Relaxed structures from a DFT study of these cases:
- the reaction [C5H7O2]* + MoCl5 → Cl* + [C5H7O2]MoCl4* at a full inhibitor layer of acetylacetone (enol) (bound by Hacac + OH* → C5H7O2* + H2O; 3.6 per nm²), less one molecule per cell, on amorphous Al2O3 with 7.2 OH per nm²
- the reaction O-H* + MoCl5 → O-MoCl4* + HCl at a full inhibitor layer of acetylacetone (enol) (bound by Hacac + OH* → C5H7O2* + H2O; 3.6 per nm²), less one molecule per cell, on amorphous Al2O3 with 7.2 OH per nm²
- MoCl5 adsorbed on a full inhibitor layer of acetylacetone (enol) (bound by Hacac + OH* → C5H7O2* + H2O; 3.6 per nm²), less one molecule per cell, on amorphous Al2O3 with 7.2 OH per nm²
- the reaction O-H* + MoCl5 → O-MoCl4* + HCl at a full inhibitor layer of acetylacetone (enol) (bound by Hacac + OH* → C5H7O2* + H2O; 3.6 per nm²) on amorphous Al2O3 with 7.2 OH per nm²
- MoCl5 adsorbed on a full inhibitor layer of acetylacetone (enol) (bound by Hacac + OH* → C5H7O2* + H2O; 3.6 per nm²) on amorphous Al2O3 with 7.2 OH per nm²

They can include metastable forms and reference structures, such as a clean host or a free molecule. Learned potentials proposed many of the starting structures, and made any amorphous part.

A slab (Al36C15H32O64), relaxed in r2SCAN+rVV10 with the first 52 atoms held:
147
Lattice="10.3634 0 0 -0.0736 10.699 0 0 0 30" pbc="T T F"
H 0.559 4.656 6
H 9.607 0.713 6.199
H 5.632 10.403 6.731
O 0.467 5.129 6.829
O 9.748 10.666 6.761
H 9.216 6.821 7.071
O 5.081 10.394 7.52
H 5.85 3.325 7.611
H 1.074 0.032 7.696
O 8.667 6.339 7.703
O 9.895 2.857 7.856
O 7.309 9.059 7.923
O 7.394 1.112 8.008
O 5.21 2.731 8.013
O 2.407 3.369 8.13
Al 9.449 4.684 8.081
Al 1.776 5.05 8.104
O 2.843 6.349 8.106
Al 8.641 10.293 8.097
O 1.708 0.529 8.281
Al 1.059 2.227 8.485
Al 5.694 1.061 8.626
O 7.882 4.029 8.639
O 9.609 8.793 8.656
Al 8.473 2.212 8.85
Al 5.698 9.097 8.78
Al 8.071 7.672 8.858
O 3.776 9.044 9.201
Al 3.864 3.176 9.336
O 0.419 4.942 9.326
O 9.387 0.712 9.424
Al 3.141 7.388 9.432
O 4.031 1.361 9.509
O 6.329 7.542 9.528
Al 2.936 10.63 9.5
O 5.972 10.427 9.972
Al 6.879 4.149 10.114
O 0.801 2.328 10.245
O 5.134 4.168 10.174
Al 10.305 8.272 10.16
O 1.593 7.613 10.329
O 9.011 7.104 10.36
O 7.605 2.534 10.503
O 2.728 4.054 10.619
Al 0.226 0.58 10.739
O 4.096 6.629 10.674
Al 0.954 4.024 10.781
O 1.936 10.629 10.955
O 7.274 5.504 11.122
Al 5.875 6.843 11.183
O 9.971 9.604 11.252
Al 4.009 4.947 11.604
Al 6 10.052 11.665
Al 8.971 6.018 11.771
Al 8.05 1.737 12.011
O 10.028 4.46 12.004
Al 1.823 7.246 12.076
O 7.628 0.013 12.244
O 6.296 8.358 12.206
O 9.788 1.264 12.252
O 2.455 5.642 12.531
O 0.107 7.143 12.478
O 5.213 5.92 12.606
O 4.519 10.546 12.584
Al 2.352 10.289 12.678
O 4.397 3.512 12.793
Al 9.246 9.961 12.796
O 2.637 8.524 13.055
O 7.387 2.719 13.233
O 2.222 1.293 13.408
O 0.595 10.191 13.536
O 8.563 5.934 13.598
Al 0.345 1.221 13.835
Al 3.404 2.487 13.781
Al 5.881 3.222 13.827
Al 9.717 4.443 13.884
Al 6.988 8.452 13.87
O 8.727 8.62 13.86
Al 2.241 5.355 14.234
Al 9.933 7.165 14.247
Al 5.033 0.095 14.275
Al 5.122 6.093 14.297
O 0.154 2.872 14.437
H 0.715 9.097 14.533
O 4.88 1.824 14.573
O 0.574 5.588 14.562
O 6.51 10.026 14.633
H 1.534 3.33 14.847
O 2.503 3.673 14.776
O 5.961 4.638 14.841
O 6.431 7.13 14.844
O 9.142 0.813 14.871
O 3.462 6.493 14.852
O 0.906 8.211 15.005
Al 2.735 8.209 14.978
O 3.637 9.895 15.072
O 8.611 4.16 15.322
Al 7.524 5.596 15.302
Al 9.066 2.5 15.665
Al 7.715 0.089 15.856
O 9.01 6.708 16.003
H 3.729 9.829 16.047
O 7.435 1.841 16.227
H 2.01 1.596 16.383
H 0.864 0.24 16.52
O 3.035 8.297 16.761
H 6.897 2.177 16.944
H 1.02 5.505 16.923
O 6.747 5.628 17.029
H 1.098 7.265 16.984
O 8.753 9.875 16.952
C 1.441 0.979 17.087
H 3.423 7.512 17.149
O 6.165 10.443 17.086
O 9.933 2.459 17.212
C 9.506 6.377 17.182
C 0.609 6.395 17.409
H 2.147 0.445 17.722
C 0.498 1.85 17.874
C 7.35 5.679 18.138
C 8.718 5.967 18.235
H 0.279 8.865 18.216
C 8.615 9.524 18.185
C 6.21 9.967 18.268
H 4.178 9.383 18.444
H 0.824 6.329 18.474
C 9.876 9.204 18.909
C 7.394 9.507 18.853
C 4.921 9.941 19.023
H 4.619 0.264 19.123
H 5.545 5.131 19.136
C 0.649 1.974 19.234
H 9.202 5.767 19.179
C 6.578 5.373 19.378
H 10.232 10.138 19.361
H 1.5 1.471 19.678
H 9.717 8.476 19.702
O 9.086 3.248 19.82
H 7.064 4.54 19.892
H 7.374 9.165 19.877
H 5.03 9.503 20.013
C 10.143 2.699 20.132
H 6.607 6.23 20.056
C 0.254 2.747 21.577
H 1.211 3.271 21.644
H 0.422 1.738 21.962
H 9.879 3.256 22.192

A slab (Al36C15Cl5H32MoO64, net moment 1 μB), relaxed in r2SCAN+rVV10 with the first 52 atoms held:
153
Lattice="10.3634 0 0 -0.0736 10.699 0 0 0 30" pbc="T T F"
H 0.559 4.656 6
H 9.607 0.713 6.199
H 5.632 10.403 6.731
O 0.467 5.129 6.829
O 9.748 10.666 6.761
H 9.216 6.821 7.071
O 5.081 10.394 7.52
H 5.85 3.325 7.611
H 1.074 0.032 7.696
O 8.667 6.339 7.703
O 9.895 2.857 7.856
O 7.309 9.059 7.923
O 7.394 1.112 8.008
O 5.21 2.731 8.013
O 2.407 3.369 8.13
Al 9.449 4.684 8.081
Al 1.776 5.05 8.104
O 2.843 6.349 8.106
Al 8.641 10.293 8.097
O 1.708 0.529 8.281
Al 1.059 2.227 8.485
Al 5.694 1.061 8.626
O 7.882 4.029 8.639
O 9.609 8.793 8.656
Al 8.473 2.212 8.85
Al 5.698 9.097 8.78
Al 8.071 7.672 8.858
O 3.776 9.044 9.201
Al 3.864 3.176 9.336
O 0.419 4.942 9.326
O 9.387 0.712 9.424
Al 3.141 7.388 9.432
O 4.031 1.361 9.509
O 6.329 7.542 9.528
Al 2.936 10.63 9.5
O 5.972 10.427 9.972
Al 6.879 4.149 10.114
O 0.801 2.328 10.245
O 5.134 4.168 10.174
Al 10.305 8.272 10.16
O 1.593 7.613 10.329
O 9.011 7.104 10.36
O 7.605 2.534 10.503
O 2.728 4.054 10.619
Al 0.226 0.58 10.739
O 4.096 6.629 10.674
Al 0.954 4.024 10.781
O 1.936 10.629 10.955
O 7.274 5.504 11.122
Al 5.875 6.843 11.183
O 9.971 9.604 11.252
Al 4.009 4.947 11.604
Al 5.899 10.114 11.639
Al 8.886 5.953 11.722
O 10.024 4.572 11.915
Al 8.028 1.827 12.083
Al 1.999 7.265 12.071
O 9.714 1.264 12.227
O 6.426 8.445 12.194
O 4.392 10.484 12.501
O 6.836 0.621 12.555
O 2.497 5.651 12.552
O 5.224 5.991 12.619
O 0.263 7.398 12.611
O 4.558 3.533 12.72
Al 2.546 10.398 12.687
Al 10.1 9.105 12.895
O 2.714 8.541 13.068
O 7.735 3.161 13.188
O 2.358 1.369 13.382
O 8.613 5.92 13.588
O 0.837 10.229 13.576
Al 6.059 3.288 13.739
Al 0.32 1.195 13.771
Al 3.533 2.568 13.808
Al 9.583 4.311 13.778
Al 7.126 8.456 13.877
Al 5.393 0.212 14.01
O 0.361 2.954 14.032
O 8.88 8.525 14.012
Al 2.304 5.322 14.281
Al 5.167 6.118 14.328
Al 10.009 6.988 14.385
O 5.096 1.882 14.471
H 1.205 3.242 14.487
O 0.587 5.485 14.493
O 6.721 9.98 14.695
O 2.734 3.746 14.796
O 6.048 4.659 14.84
O 6.534 7.121 14.835
O 3.514 6.56 14.871
Al 2.889 8.316 14.935
O 4.019 9.881 14.942
O 9.357 1.022 15.083
O 0.997 8.066 15.131
Al 7.571 5.567 15.329
O 8.738 4.141 15.439
H 0.634 8.791 15.658
Al 7.949 0.055 15.824
H 4.168 9.882 15.903
O 7.376 1.766 16.107
Al 9.064 2.555 16.122
O 9.107 6.64 16.072
O 0.523 2.504 16.611
H 6.684 1.97 16.738
O 3.064 8.51 16.739
O 9.128 9.824 16.838
H 0.975 5.172 16.855
H 3.046 2.827 16.971
H 1.277 6.897 16.983
O 6.811 5.688 17.062
H 2.754 1.107 17.157
C 9.603 6.249 17.227
H 3.28 7.685 17.177
O 6.568 10.31 17.212
C 0.7 6.078 17.408
C 2.596 2.082 17.633
C 1.128 2.334 17.715
H 0.822 8.861 17.947
O 8.705 2.737 17.99
C 9.113 9.448 18.069
C 7.386 5.791 18.178
C 8.776 5.957 18.297
C 6.705 9.773 18.351
H 0.935 5.939 18.461
H 4.665 9.234 18.55
H 3.07 2.083 18.613
C 0.078 9.159 18.686
C 7.954 9.356 18.838
C 0.459 2.362 18.95
C 9.442 2.567 19.019
H 0.44 10.091 19.138
C 5.467 9.636 19.177
H 9.239 5.808 19.262
H 5.92 4.8 19.359
C 6.523 5.71 19.393
H 5.824 6.551 19.377
H 0.005 8.413 19.476
H 5.142 10.63 19.499
H 8.027 8.962 19.842
H 1.021 2.226 19.863
H 5.612 9.014 20.059
Cl 2.824 7.367 20.17
C 8.735 2.559 20.336
H 7.094 5.748 20.318
H 8.094 1.673 20.378
H 8.082 3.431 20.409
H 9.424 2.545 21.177
Cl 3.6 3.781 21.226
Cl 0.677 5.164 21.163
Mo 2.836 5.814 21.796
Cl 4.976 6.487 22.406
Cl 2.085 6.31 23.841

A slab (Al36C15Cl5H32MoO64, net moment 1.1 μB), relaxed in r2SCAN+rVV10 with the first 52 atoms held:
153
Lattice="10.3634 0 0 -0.0736 10.699 0 0 0 30" pbc="T T F"
H 0.559 4.656 6
H 9.607 0.713 6.199
H 5.632 10.403 6.731
O 0.467 5.129 6.829
O 9.748 10.666 6.761
H 9.216 6.821 7.071
O 5.081 10.394 7.52
H 5.85 3.325 7.611
H 1.074 0.032 7.696
O 8.667 6.339 7.703
O 9.895 2.857 7.856
O 7.309 9.059 7.923
O 7.394 1.112 8.008
O 5.21 2.731 8.013
O 2.407 3.369 8.13
Al 9.449 4.684 8.081
Al 1.776 5.05 8.104
O 2.843 6.349 8.106
Al 8.641 10.293 8.097
O 1.708 0.529 8.281
Al 1.059 2.227 8.485
Al 5.694 1.061 8.626
O 7.882 4.029 8.639
O 9.609 8.793 8.656
Al 8.473 2.212 8.85
Al 5.698 9.097 8.78
Al 8.071 7.672 8.858
O 3.776 9.044 9.201
Al 3.864 3.176 9.336
O 0.419 4.942 9.326
O 9.387 0.712 9.424
Al 3.141 7.388 9.432
O 4.031 1.361 9.509
O 6.329 7.542 9.528
Al 2.936 10.63 9.5
O 5.972 10.427 9.972
Al 6.879 4.149 10.114
O 0.801 2.328 10.245
O 5.134 4.168 10.174
Al 10.305 8.272 10.16
O 1.593 7.613 10.329
O 9.011 7.104 10.36
O 7.605 2.534 10.503
O 2.728 4.054 10.619
Al 0.226 0.58 10.739
O 4.096 6.629 10.674
Al 0.954 4.024 10.781
O 1.936 10.629 10.955
O 7.274 5.504 11.122
Al 5.875 6.843 11.183
O 9.971 9.604 11.252
Al 4.009 4.947 11.604
Al 5.897 10.111 11.637
Al 8.886 5.951 11.72
O 10.024 4.57 11.914
Al 8.023 1.828 12.086
Al 2.002 7.265 12.071
O 9.711 1.268 12.222
O 6.423 8.443 12.194
O 4.391 10.488 12.493
O 6.834 0.616 12.556
O 2.503 5.652 12.556
O 5.226 5.993 12.624
O 0.265 7.399 12.605
O 4.553 3.542 12.73
Al 2.548 10.402 12.687
Al 10.101 9.106 12.895
O 2.714 8.544 13.065
O 7.721 3.16 13.19
O 2.357 1.374 13.378
O 8.613 5.919 13.581
O 0.837 10.231 13.579
Al 6.053 3.296 13.749
Al 0.307 1.193 13.77
Al 3.528 2.571 13.814
Al 9.591 4.317 13.776
Al 7.126 8.455 13.878
Al 5.396 0.216 14.001
O 0.354 2.95 14.047
O 8.879 8.522 14.006
Al 2.308 5.321 14.285
Al 5.167 6.124 14.336
Al 10.009 6.986 14.369
O 5.095 1.884 14.472
H 1.204 3.235 14.496
O 0.588 5.483 14.478
O 6.715 9.976 14.695
O 2.729 3.743 14.812
O 6.541 7.119 14.842
O 6.043 4.663 14.861
O 3.513 6.567 14.878
Al 2.89 8.326 14.933
O 4.023 9.885 14.928
O 9.318 1.011 15.049
O 0.996 8.057 15.12
Al 7.573 5.568 15.339
O 8.741 4.141 15.432
H 0.638 8.778 15.656
Al 7.936 0.05 15.828
H 4.158 9.915 15.89
O 7.374 1.763 16.134
Al 9.059 2.547 16.1
O 9.127 6.632 16.056
O 0.517 2.362 16.582
O 3.03 8.593 16.723
H 2.968 1.855 16.765
H 6.693 1.97 16.775
H 1.344 6.728 16.8
O 9.119 9.825 16.839
H 0.962 5.01 16.898
O 6.851 5.703 17.098
H 2.305 0.276 17.21
C 9.654 6.214 17.185
O 6.555 10.308 17.214
C 0.748 5.994 17.333
H 3.037 7.82 17.29
C 2.403 1.322 17.531
C 1.04 1.913 17.65
H 0.757 8.696 17.9
O 8.735 2.807 17.967
C 9.087 9.389 18.053
C 7.465 5.803 18.195
Cl 3.648 4.389 18.325
C 8.858 5.933 18.275
C 6.683 9.745 18.341
H 1.011 5.982 18.387
H 2.935 1.324 18.483
H 4.64 9.221 18.537
C 0.044 9.035 18.652
C 7.926 9.292 18.814
C 0.36 1.935 18.879
C 9.415 2.415 18.974
H 0.466 9.95 19.085
H 9.342 5.761 19.226
C 5.444 9.616 19.166
C 6.661 5.721 19.448
H 5.781 6.359 19.355
H -0.047 8.3 19.45
H 5.129 10.612 19.492
H 6.315 4.692 19.574
H 0.871 1.605 19.772
H 7.992 8.87 19.807
H 5.584 8.987 20.043
Cl 2.941 7.019 20.082
H 7.814 1.877 20.26
C 8.722 2.485 20.299
H 7.235 6.008 20.328
H 8.407 3.514 20.488
Mo 3.152 4.718 20.47
Cl 3.411 2.453 20.96
H 9.354 2.146 21.117
Cl 1.005 4.647 21.115
Cl 4.619 5.182 22.11

A slab (Al36C15H32O64), relaxed in r2SCAN+rVV10 with the first 52 atoms held:
147
Lattice="10.3634 0 0 -0.0736 10.699 0 0 0 30" pbc="T T F"
H 0.559 4.656 6
H 9.607 0.713 6.199
H 5.632 10.403 6.731
O 0.467 5.129 6.829
O 9.748 10.666 6.761
H 9.216 6.821 7.071
O 5.081 10.394 7.52
H 5.85 3.325 7.611
H 1.074 0.032 7.696
O 8.667 6.339 7.703
O 9.895 2.857 7.856
O 7.309 9.059 7.923
O 7.394 1.112 8.008
O 5.21 2.731 8.013
O 2.407 3.369 8.13
Al 9.449 4.684 8.081
Al 1.776 5.05 8.104
O 2.843 6.349 8.106
Al 8.641 10.293 8.097
O 1.708 0.529 8.281
Al 1.059 2.227 8.485
Al 5.694 1.061 8.626
O 7.882 4.029 8.639
O 9.609 8.793 8.656
Al 8.473 2.212 8.85
Al 5.698 9.097 8.78
Al 8.071 7.672 8.858
O 3.776 9.044 9.201
Al 3.864 3.176 9.336
O 0.419 4.942 9.326
O 9.387 0.712 9.424
Al 3.141 7.388 9.432
O 4.031 1.361 9.509
O 6.329 7.542 9.528
Al 2.936 10.63 9.5
O 5.972 10.427 9.972
Al 6.879 4.149 10.114
O 0.801 2.328 10.245
O 5.134 4.168 10.174
Al 10.305 8.272 10.16
O 1.593 7.613 10.329
O 9.011 7.104 10.36
O 7.605 2.534 10.503
O 2.728 4.054 10.619
Al 0.226 0.58 10.739
O 4.096 6.629 10.674
Al 0.954 4.024 10.781
O 1.936 10.629 10.955
O 7.274 5.504 11.122
Al 5.875 6.843 11.183
O 9.971 9.604 11.252
Al 4.009 4.947 11.604
Al 5.901 10.114 11.639
Al 8.884 5.951 11.721
O 10.024 4.574 11.916
Al 8.028 1.829 12.083
Al 2.003 7.263 12.069
O 9.713 1.263 12.226
O 6.43 8.445 12.194
O 4.392 10.482 12.499
O 6.835 0.623 12.558
O 2.496 5.649 12.552
O 5.228 5.988 12.62
O 0.266 7.399 12.615
O 4.557 3.532 12.722
Al 2.547 10.395 12.686
Al 10.097 9.103 12.894
O 2.717 8.54 13.068
O 7.734 3.164 13.189
O 2.353 1.367 13.38
O 8.615 5.921 13.592
O 0.836 10.224 13.578
Al 6.058 3.288 13.742
Al 0.321 1.194 13.767
Al 3.529 2.566 13.804
Al 9.583 4.312 13.778
Al 7.127 8.449 13.878
Al 5.393 0.212 14.006
O 0.359 2.954 14.032
O 8.882 8.524 14.017
Al 2.306 5.318 14.278
Al 5.17 6.113 14.324
Al 10.014 6.989 14.388
O 5.088 1.88 14.471
H 1.203 3.241 14.488
O 0.59 5.485 14.497
O 6.715 9.971 14.693
O 2.731 3.742 14.798
O 6.537 7.115 14.841
O 6.047 4.654 14.851
O 3.516 6.555 14.873
Al 2.895 8.313 14.933
O 4.014 9.883 14.942
O 9.361 1.018 15.078
O 1.002 8.065 15.141
Al 7.572 5.566 15.331
O 8.74 4.143 15.442
H 0.634 8.82 15.622
Al 7.946 0.06 15.807
H 4.172 9.884 15.901
O 7.358 1.773 16.046
Al 9.055 2.547 16.105
O 9.12 6.632 16.088
O 0.512 2.524 16.612
H 6.654 1.978 16.663
O 3.082 8.497 16.741
O 9.119 9.827 16.826
H 0.994 5.142 16.86
H 3.027 2.812 16.966
H 1.291 6.871 16.957
O 6.825 5.687 17.076
H 2.738 1.093 17.157
C 9.621 6.221 17.231
H 3.296 7.659 17.156
O 6.568 10.339 17.211
C 0.724 6.057 17.399
C 2.577 2.069 17.63
C 1.107 2.314 17.712
H 0.79 8.789 17.915
O 8.673 2.661 17.975
C 9.103 9.444 18.053
C 7.416 5.748 18.187
C 8.804 5.901 18.3
C 6.705 9.786 18.341
H 0.974 5.935 18.452
H 4.679 9.187 18.533
H 3.053 2.068 18.61
C 0.076 9.149 18.656
C 7.948 9.357 18.825
C 0.427 2.294 18.941
C 9.412 2.48 18.999
H 0.475 10.096 19.036
C 5.458 9.637 19.157
H 9.273 5.718 19.257
H 6.044 4.648 19.38
C 6.553 5.615 19.404
H 5.778 6.384 19.359
H 5.095 10.63 19.436
H 0.003 8.452 19.49
H 8.019 8.951 19.825
H 0.981 2.127 19.853
H 5.616 9.051 20.061
H 7.976 1.631 20.306
C 8.695 2.455 20.316
H 7.114 5.718 20.331
H 8.124 3.378 20.433
H 9.372 2.334 21.159
